Relaxed crystal structures

UPtGa (P-62m), relaxed in r2SCAN:
{"group": "P-62m", "cell": {"a": 7.134, "c": 4.067}, "sites": [["U", "3f", 0.4185, 0, 0], ["Pt", "1a", 0, 0, 0], ["Pt", "2d", "1/3", "2/3", 0.5], ["Ga", "3g", 0.759, 0, 0.5]]}

GdPtSn (P-62m), relaxed in r2SCAN:
{"group": "P-62m", "cell": {"a": 7.51, "c": 4.057}, "sites": [["Gd", "3f", 0.4072, 0, 0], ["Pt", "1a", 0, 0, 0], ["Pt", "2d", "1/3", "2/3", 0.5], ["Sn", "3g", 0.7431, 0, 0.5]]}

UPtGa5 (P4/mmm), relaxed in r2SCAN:
{"group": "P4/mmm", "cell": {"a": 4.327, "c": 6.873}, "sites": [["U", "1a", 0, 0, 0], ["Pt", "1b", 0, 0, 0.5], ["Ga", "1c", 0.5, 0.5, 0], ["Ga", "4i", 0, 0.5, 0.297]]}

Gd3Pt (Pnma), relaxed in r2SCAN:
{"group": "Pnma", "cell": {"a": 7.165, "b": 10.003, "c": 6.454}, "sites": [["Gd", "4c", 0.0397, 0.25, 0.157], ["Gd", "8d", 0.1798, 0.0642, 0.6665], ["Pt", "4c", 0.3828, 0.25, 0.927]]}
